Relaxed surfaces of LiTa3O8 (P21/c)

Miller indices refer to the conventional cell with roughly a = 7.4 Å, b = 5.0 Å, c = 15.2 Å, beta = 107.3°. A slab's termination, or an adsorbate's site, needn't be the most stable one. Unless it was free, the lattice is the bulk crystal's, which may come from another functional.

A (001) slab with OH added as an adsorbate (1 H, 4 Li, 33 O and 12 Ta atoms, net moment 1 μB), relaxed in r2SCAN with the first 38 atoms held:
50
Lattice="5.0446 0 0 0 7.4632 0 0 0 30.6253" pbc="T T F"
O 1.858 6.99 6.178
O 4.655 0.942 7.474
Ta 1.244 7.387 7.728
O 2.084 1.771 8.155
O 0.253 5.718 8.21
Li 1.141 3.523 8.331
O 4.316 3.369 8.91
Ta 3.743 1.554 9.006
O 2.88 6.886 8.955
Ta 3.868 5.27 9.376
O 2.105 4.393 9.904
O 0.303 0.652 9.972
O 2.919 1.594 10.892
O 4.677 5.399 10.991
Ta 1.298 0.659 11.599
Ta 1.376 4.475 11.69
O 0.407 2.794 11.785
O 2.016 6.41 11.766
O 2.942 3.89 12.56
O 4.734 0.443 12.658
Ta 3.807 2.148 12.915
Li 3.851 6.089 12.974
O 2.162 1.329 13.337
O 0.572 4.998 13.503
O 4.472 2.465 14.623
O 2.883 6.134 14.789
Li 1.194 1.374 15.151
Ta 1.238 5.315 15.211
O 0.311 7.02 15.467
O 2.103 3.573 15.566
O 4.638 4.669 16.341
O 3.029 1.053 16.36
Ta 3.669 2.988 16.435
Ta 3.747 6.805 16.527
O 0.367 2.064 17.134
O 2.126 5.869 17.234
O 2.939 3.07 18.221
O 4.742 6.812 18.154
Ta 1.24 2.185 18.775
O 2.164 0.462 19.026
Ta 1.261 5.861 19.079
O 0.636 4.087 19.175
O 4.785 1.653 19.853
Li 3.748 3.72 19.949
O 2.892 5.691 20.009
Ta 3.747 0.084 20.28
O 0.285 6.531 20.616
O 2.32 2.492 20.729
H 1.829 2.395 21.553
O 3.055 0.591 21.89

A (001) slab (4 Li, 32 O and 12 Ta atoms), relaxed in r2SCAN+rVV10:
48
Lattice="5.0264 0 0 0 7.4285 0 0 0 30.5591" pbc="T T F"
O 1.864 6.965 7.431
O 4.622 0.951 8.706
Ta 1.23 7.367 8.972
O 2.061 1.787 9.399
O 0.244 5.694 9.445
Li 1.124 3.54 9.544
Ta 3.72 1.556 10.247
O 4.305 3.365 10.163
O 2.859 6.875 10.206
Ta 3.848 5.26 10.623
O 2.091 4.375 11.129
O 0.294 0.635 11.199
O 2.904 1.598 12.133
O 4.66 5.387 12.238
Ta 1.286 0.65 12.83
Ta 1.368 4.45 12.918
O 0.401 2.767 13.005
O 2.025 6.376 12.994
O 2.935 3.879 13.795
O 4.708 0.424 13.887
Ta 3.787 2.132 14.141
Li 3.831 6.039 14.18
O 2.143 1.319 14.571
O 0.557 4.971 14.717
O 4.47 2.457 15.842
O 2.883 6.109 15.988
Li 1.195 1.389 16.379
Ta 1.239 5.296 16.418
O 0.319 7.005 16.673
O 2.092 3.55 16.764
O 3.001 1.053 17.565
Ta 3.659 2.979 17.641
O 4.625 4.661 17.555
Ta 3.74 6.779 17.729
O 0.366 2.041 18.322
O 2.123 5.831 18.426
O 2.935 3.053 19.43
O 4.733 6.793 19.36
Ta 1.179 2.169 19.936
Ta 1.306 5.873 20.313
O 2.168 0.554 20.353
O 0.722 4.063 20.396
Li 3.902 3.888 21.015
O 4.782 1.735 21.114
O 2.965 5.642 21.16
Ta 3.797 0.061 21.587
O 0.404 6.477 21.853
O 3.163 0.464 23.129

A (21-2) slab (16 Li, 128 O and 48 Ta atoms), relaxed in r2SCAN+rVV10:
192
Lattice="12.4996 0 0 1.7251 14.6981 0 0 0 27.0709" pbc="T T F"
Li 3.428 5.184 7.227
O 5.523 4.984 7.327
O 3.094 3.384 7.409
O 1.494 5.708 7.666
O 9.366 1.102 7.899
O 2.025 13.252 7.932
O 4.023 11.591 8.019
O 7.05 2.714 8.186
O 9.725 8.182 8.177
O 11.109 5.459 8.289
O 5.131 9.028 8.274
O 11.653 12.55 8.304
O 1.894 0.596 8.496
O 7.613 6.562 8.533
Li 10.471 14.068 8.463
O 4.426 1.466 8.632
O 8.756 11.395 8.57
Ta 6.521 4.844 8.744
Ta 3.781 13.363 8.724
Ta 2.635 2.37 8.76
O 8.681 4.455 8.765
O 0.855 3.275 8.937
Ta 9.496 6.27 8.882
O 2.468 8.429 8.885
Ta 3.753 9.913 8.91
O 8.35 14.304 8.865
Ta 8.983 2.441 8.995
Ta 12.962 5.191 8.989
Li 6.243 7.795 9.015
O 1.461 10.724 8.95
O 5.776 13.33 8.981
Ta 9.72 9.806 9.075
Ta 13.211 12.554 9.132
Ta 6.122 1.411 9.322
Li 12.207 1.479 9.402
Ta 7.439 12.571 9.463
Ta 13.31 8.897 9.621
O 12.554 7.205 9.695
O 11.505 9.915 9.652
O 5.394 6.152 9.795
O 10.689 2.648 9.88
O 13.177 14.355 10.044
O 5.708 3.526 10.061
O 6.615 11.04 10.176
O 7.968 1.681 10.352
O 1.965 5.397 10.353
O 3.114 12.919 10.385
O 8.835 9.312 10.554
O 3.092 2.731 10.692
O 9.669 6.429 10.699
O 4.082 10.083 10.746
O 11.979 4.766 11.042
O 10.706 13.782 10.971
O 5.405 1.21 11.137
O 12.741 12.033 11.1
O 7.977 13.051 11.23
O 6.106 8.444 11.257
O 0.394 2.066 11.405
O 13.559 9.349 11.398
O 7.096 5.6 11.562
Ta 5.41 6.743 11.626
Li 11.732 6.701 11.637
Ta 11.282 3.206 11.659
Ta 5.066 3.011 11.818
O 3.559 7.279 11.801
Ta 5.782 10.358 11.848
Ta 12.509 14.256 11.833
O 2.575 0.126 11.89
O 9.419 3.891 11.948
Ta 12.026 10.507 12.028
O 10.179 11.221 12.012
O 4.345 4.868 12.065
Ta 2.486 5.626 12.065
O 11.003 8.809 12.146
O 5.161 12.195 12.138
Li 6.347 14.353 12.052
O 10.355 1.298 12.17
Ta 2.103 1.901 12.24
Li 8.377 1.907 12.298
Li 3.024 9.255 12.333
Ta 9.591 13.149 12.304
Ta 8.749 5.601 12.37
Ta 3.432 13.029 12.376
Ta 9.177 9.251 12.561
O 1.734 14.012 12.626
O 1.011 6.734 12.723
O 7.54 10.398 12.754
O 6.637 3.09 12.854
O 1.771 4.003 12.943
O 8.498 7.585 12.933
O 2.522 11.433 12.947
O 7.481 0.195 13.049
O 3.859 2.312 13.13
O 10.592 5.976 13.288
O 4.877 9.801 13.448
O 11.451 13.327 13.373
O 5.678 6.795 13.623
O 11.603 3.269 13.698
O 12.462 10.62 13.783
O 6.696 14.284 13.941
O 1.349 1.703 14.022
O 8.033 5.163 14.123
O 2.056 9.011 14.138
O 8.784 12.593 14.128
O 3.918 13.506 14.217
O 3.015 6.198 14.317
O 9.544 9.862 14.348
O 8.821 2.584 14.445
Ta 1.378 7.345 14.51
Ta 7.122 3.567 14.694
Li 7.531 7.341 14.738
Ta 1.806 10.995 14.701
Ta 0.964 3.447 14.767
Li 2.178 14.689 14.773
Ta 8.452 14.695 14.831
O 10.974 0.6 14.901
O 5.393 4.401 14.933
O 12.051 7.787 14.924
Li 4.207 2.243 15.018
Ta 11.029 6.089 15.043
Ta 8.069 10.97 15.006
O 6.209 11.728 15.006
O 12.875 5.375 15.059
O 13.636 12.704 15.123
O 6.255 1.771 15.181
Ta 10.545 2.34 15.238
Ta 4.772 6.238 15.223
O 6.996 9.317 15.27
Ta 5.489 13.584 15.253
Ta 5.145 9.853 15.444
Li 11.323 9.895 15.433
Ta 11.772 13.39 15.412
O 3.459 10.996 15.509
O 9.495 7.247 15.673
O 10.16 14.53 15.665
O 2.577 3.545 15.84
O 4.449 8.152 15.814
O 3.424 0.688 15.934
O 10.313 4.563 15.971
O 11.075 11.829 16.029
O 12.348 2.814 16.1
O 6.473 6.513 16.325
O 13.385 10.167 16.372
O 7.463 13.865 16.379
O 1.719 7.284 16.516
O 0.861 0.216 16.719
O 7.44 3.677 16.686
O 8.589 11.199 16.718
O 3.94 5.556 16.895
O 9.877 2.241 17.027
O 4.847 13.07 17.01
O 12.365 13.948 17.191
O 5.16 10.444 17.276
O 11.549 6.681 17.419
Ta 9.744 7.699 17.449
O 10.5 9.39 17.376
Ta 3.116 4.025 17.607
Li 9.122 0.418 17.669
Ta 2.708 0.486 17.749
Ta 9.843 4.042 17.939
Ta 0.834 6.79 17.995
O 4.779 3.266 18.089
O 9.094 5.872 18.121
Li 4.312 8.801 18.055
Ta 10.093 11.405 18.082
O 9.7 13.321 18.134
Ta 14.071 14.155 18.076
O 2.205 2.292 18.206
Ta 6.802 6.683 18.161
O 8.087 8.167 18.186
Ta 13.558 10.326 18.189
Ta 6.773 3.233 18.347
Ta 4.034 11.752 18.327
O 1.874 12.141 18.306
Ta 7.919 14.226 18.311
O 4.404 0.432 18.439
O 1.799 5.201 18.501
O 2.942 10.034 18.538
O 6.936 1.302 18.575
Li 12.583 2.527 18.608
O 11.401 4.046 18.767
O 5.423 7.568 18.797
O 11.945 11.137 18.782
O 13.33 8.414 18.894
O 3.505 13.882 18.885
O 8.53 3.344 19.138
O 6.531 5.005 19.052
O 11.963 0.796 19.172
O 9.06 10.888 19.405
O 5.031 11.612 19.743
O 7.461 13.211 19.662
Li 7.127 11.412 19.844

A (102) slab (12 Li, 96 O and 36 Ta atoms), relaxed in r2SCAN+rVV10:
144
Lattice="5.0264 0 0 0 24.2131 0 0 0 27.8525" pbc="T T F"
O 0.132 0.868 6.998
O 2.386 12.975 6.998
Li 4.039 12.084 7.178
Li 3.506 24.191 7.178
O 3.122 5.942 7.343
O 4.423 18.049 7.343
O 0.607 10.906 7.708
O 1.912 23.013 7.708
O 2.276 8.443 8.11
O 0.242 20.549 8.11
Ta 1.026 0.48 8.457
O 2.744 1.372 8.479
Ta 1.492 12.586 8.457
O 4.801 13.479 8.479
Ta 3.578 6.996 8.626
Ta 3.967 19.102 8.626
O 0.371 6.264 8.82
O 2.148 18.37 8.82
Ta 1.223 9.652 8.998
Ta 1.296 21.758 8.998
O 2.727 11.043 9.205
O 4.818 23.149 9.205
O 2.116 3.81 9.329
O 0.402 15.916 9.329
O 4.575 8.874 9.479
O 2.97 20.981 9.479
O 0.163 1.571 9.782
O 2.356 13.677 9.782
Ta 3.506 2.576 9.875
Ta 4.039 14.682 9.875
Ta 1.125 5.191 10.145
Ta 1.394 17.297 10.145
O 2.793 6.318 10.184
O 4.752 18.424 10.184
O 0.346 11.262 10.297
O 2.173 23.369 10.297
O 4.577 4.086 10.438
O 2.968 16.193 10.438
O 2.066 9.177 10.869
Ta 3.796 10.429 10.853
O 0.453 21.284 10.869
Ta 3.749 22.536 10.853
O 2.867 1.857 11.424
O 4.678 13.963 11.424
Li 1.178 0.71 11.517
O 0.447 6.65 11.489
Li 1.341 12.816 11.517
O 2.072 18.757 11.489
O 3.098 11.823 11.881
O 4.447 23.93 11.881
O 1.904 4.525 12.001
O 0.614 16.632 12.001
Li 3.662 5.745 12.074
Li 3.883 17.852 12.074
Ta 1.221 8.081 12.338
O 4.62 9.355 12.277
Ta 1.298 20.187 12.338
O 2.925 21.462 12.277
O 0.321 2.169 12.779
O 2.198 14.275 12.779
O 2.866 7.374 12.964
O 4.679 19.481 12.964
O 2.076 0.033 13.217
Ta 3.769 1.131 13.177
O 0.443 12.139 13.217
Ta 3.776 13.237 13.177
Ta 1.264 3.716 13.512
Ta 1.255 15.822 13.512
O 4.649 4.665 13.713
O 2.144 9.724 13.692
O 2.896 16.771 13.713
O 0.375 21.831 13.692
O 2.888 2.599 14.1
O 0.383 7.659 14.078
O 4.657 14.706 14.1
O 2.136 19.766 14.078
Ta 3.768 8.608 14.28
Ta 3.777 20.715 14.28
O 4.589 0.184 14.575
Ta 1.263 11.193 14.615
O 2.956 12.291 14.575
Ta 1.255 23.299 14.615
O 2.166 4.95 14.828
O 0.353 17.056 14.828
O 4.711 10.155 15.013
O 2.834 22.261 15.013
O 0.412 2.969 15.515
Ta 3.811 4.243 15.454
O 2.107 15.075 15.515
Ta 3.734 16.35 15.454
Li 1.37 6.579 15.718
Li 1.149 18.685 15.718
O 3.128 7.799 15.79
O 4.417 19.905 15.79
O 1.933 0.501 15.91
O 0.585 12.607 15.91
O 4.585 5.673 16.302
Li 3.854 11.614 16.275
O 2.96 17.78 16.302
Li 3.691 23.72 16.275
O 2.164 10.467 16.368
O 0.354 22.573 16.368
Ta 1.236 1.895 16.939
O 2.966 3.146 16.923
Ta 1.283 14.001 16.939
O 4.579 15.253 16.923
O 0.455 8.238 17.354
O 2.064 20.344 17.354
O 4.686 1.062 17.495
O 2.859 13.168 17.495
O 2.239 6.006 17.608
Ta 3.907 7.133 17.647
O 0.28 18.113 17.608
Ta 3.638 19.24 17.647
Ta 1.526 9.748 17.917
Ta 0.993 21.854 17.917
O 4.869 10.753 18.01
O 2.676 22.86 18.01
O 0.457 3.449 18.313
O 2.062 15.556 18.313
O 2.916 8.514 18.463
O 4.629 20.62 18.463
O 2.304 1.281 18.587
O 0.214 13.387 18.587
Ta 3.809 2.672 18.794
Ta 3.736 14.778 18.794
O 4.661 6.06 18.972
O 2.884 18.166 18.972
Ta 1.454 5.328 19.166
Ta 1.064 17.434 19.166
O 2.288 10.951 19.313
Ta 4.005 11.844 19.335
O 0.231 23.058 19.313
Ta 3.54 23.95 19.335
O 2.755 3.881 19.682
O 4.79 15.987 19.682
O 4.425 1.417 20.084
O 3.12 13.524 20.084
O 1.91 6.381 20.448
O 0.609 18.488 20.448
Li 0.993 0.239 20.614
Li 1.525 12.346 20.614
O 4.9 11.455 20.794
O 2.645 23.562 20.794

A (101) slab (8 Li, 64 O and 24 Ta atoms), relaxed in r2SCAN+rVV10:
96
Lattice="5.0264 0 0 0 18.8012 0 0 0 25.219" pbc="T T F"
O 3.176 0.404 6.692
O 4.183 4.341 6.873
O 0.512 12.927 7.521
O 2.246 15.138 7.473
O 0.519 17.557 7.497
O 1.74 6.006 7.555
O 2.399 10.524 7.655
O 4.839 8.37 7.75
Li 3.885 14.107 7.886
Ta 4.088 18.638 8.037
Ta 3.201 4.882 8.181
Ta 3.554 9.5 8.649
Ta 1.393 16.194 8.579
Ta 1.375 11.98 8.699
Ta 0.842 7.108 8.792
O 2.916 17.481 9.024
O 4.559 1.375 9.087
Li 1.182 2.325 9.144
O 2.754 3.367 9.194
O 4.371 5.99 9.202
O 2.515 8.065 9.208
O 4.919 10.715 9.221
O 3.06 12.776 9.206
O 4.728 15.398 9.152
O 1.774 5.879 10.287
O 2.52 10.47 10.347
O 2.182 15.409 10.308
O 0.234 8.279 10.394
O 0.574 12.795 10.388
O 0.315 17.619 10.369
O 2.102 1.174 10.481
O 0.253 3.475 10.517
Ta 3.735 2.245 10.659
Ta 3.806 16.27 10.666
Ta 3.947 11.989 10.779
Li 3.595 6.943 10.932
Ta 1.213 4.709 11.612
Ta 1.273 9.305 11.614
Ta 1.264 18.679 11.642
Li 1.318 14.184 11.669
O 4.621 1.079 11.828
O 2.859 17.636 11.773
O 4.756 10.564 11.937
O 2.847 3.546 11.971
O 3.077 13.036 12.014
O 4.558 15.214 12.016
O 4.626 5.663 12.106
O 2.854 8.376 12.087
O 2.173 5.702 13.132
O 0.4 8.416 13.113
O 1.949 1.042 13.205
O 2.179 10.532 13.248
O 0.468 17.665 13.203
O 0.27 3.514 13.282
O 0.405 12.999 13.391
O 2.167 15.243 13.446
Ta 3.753 4.773 13.605
Ta 3.813 9.369 13.607
Ta 3.762 14.2 13.577
Li 3.708 18.695 13.55
Li 1.431 7.135 14.287
Ta 1.079 2.089 14.44
Ta 1.292 11.833 14.56
Ta 1.22 16.61 14.553
O 4.773 10.603 14.702
O 2.924 12.904 14.738
O 4.453 1.283 14.831
O 4.792 5.799 14.825
O 2.506 3.608 14.872
O 3.253 8.199 14.932
O 4.712 15.26 14.85
O 2.845 17.47 14.911
O 1.966 1.302 16.013
O 0.107 3.363 15.998
O 2.511 6.013 16.011
O 0.655 8.088 16.017
O 2.273 10.711 16.025
Li 3.844 11.753 16.075
O 0.468 12.703 16.132
O 0.298 17.481 16.067
O 2.11 15.398 16.195
Ta 4.184 6.97 16.427
Ta 3.652 2.098 16.52
Ta 1.473 4.578 16.57
Ta 3.633 16.685 16.64
Ta 1.825 9.196 17.038
Ta 0.938 14.241 17.182
Li 1.141 18.772 17.333
O 0.188 5.708 17.469
O 2.628 3.554 17.564
O 4.514 1.151 17.698
O 3.287 8.072 17.664
O 4.507 15.322 17.722
O 2.78 17.741 17.746
O 0.843 9.737 18.346
O 1.851 13.674 18.527

A (001) slab (8 Li, 64 O and 24 Ta atoms), relaxed in r2SCAN+rVV10 with the first 52 atoms held:
96
Lattice="5.0264 0 0 0 7.4285 0 0 0 45.0706" pbc="T T F"
O 2.172 1.314 14.588
O 0.517 4.972 14.706
O 4.509 2.456 15.853
O 2.855 6.115 15.971
Li 1.227 1.426 16.437
Ta 1.23 5.215 16.398
O 2.121 3.542 16.744
O 0.333 7.004 16.702
O 3.006 1.049 17.527
O 4.607 4.685 17.527
Ta 3.731 6.777 17.638
Ta 3.718 2.952 17.7
O 0.346 2.106 18.432
O 2.079 5.811 18.402
O 2.859 3.06 19.383
O 4.592 6.783 19.412
Ta 1.205 2.214 20.114
Ta 1.218 5.817 20.177
O 2.094 0.481 20.288
O 0.493 4.116 20.288
O 4.634 1.624 21.071
O 2.846 5.59 21.113
Li 3.74 3.739 21.378
Ta 3.743 7.379 21.417
O 0.341 6.479 21.844
O 1.996 2.709 21.961
O 3.031 0.194 23.109
O 4.685 3.852 23.227
Ta 1.283 2.952 23.654
Li 1.286 6.592 23.692
O 0.393 1.279 23.999
O 2.18 4.741 23.957
O 2.932 2.422 24.783
O 4.533 6.215 24.783
Ta 3.809 4.514 24.894
Ta 3.821 0.689 24.956
O 0.434 3.548 25.658
O 2.168 7.272 25.688
O 4.681 0.797 26.639
O 2.948 4.52 26.668
Ta 1.295 3.555 27.433
Ta 1.308 7.379 27.37
O 2.02 1.853 27.544
O 0.419 5.647 27.543
O 2.906 6.789 28.327
O 4.694 3.327 28.369
Li 3.8 1.476 28.634
Ta 3.796 5.116 28.672
O 2.172 4.216 29.099
O 0.517 0.446 29.217
O 4.509 5.359 30.365
O 2.855 1.589 30.483
O 1.875 6.974 7.429
O 4.634 0.95 8.715
Ta 1.243 7.371 8.973
O 2.076 1.786 9.405
O 0.259 5.693 9.442
Li 1.136 3.532 9.541
O 4.317 3.362 10.163
O 2.871 6.872 10.208
Ta 3.733 1.553 10.259
Ta 3.861 5.257 10.614
O 2.099 4.372 11.127
O 0.31 0.637 11.211
O 2.915 1.598 12.139
O 4.667 5.386 12.23
Ta 1.3 0.655 12.845
Ta 1.377 4.449 12.909
O 0.414 2.767 13.013
O 2.03 6.373 13.004
O 2.933 3.88 13.804
O 4.721 0.427 13.897
Ta 3.807 2.14 14.166
Li 3.825 6.044 14.153
Ta 1.219 0.763 30.904
Li 1.201 4.287 30.918
O 0.306 2.475 31.173
O 2.093 6.451 31.267
O 4.613 0.136 32.058
O 2.997 3.958 32.067
Ta 3.726 2.248 32.225
Ta 3.649 5.882 32.162
O 0.359 4.946 32.841
O 2.111 1.305 32.932
O 4.717 2.266 33.859
O 2.927 5.96 33.944
Ta 1.166 5.074 34.456
Ta 1.294 1.35 34.811
O 2.156 3.459 34.863
O 0.709 6.969 34.908
Li 3.89 6.799 35.53
O 4.767 4.638 35.629
O 2.951 1.117 35.665
Ta 3.783 2.96 36.097
O 0.393 1.953 36.356
O 3.152 3.357 37.641
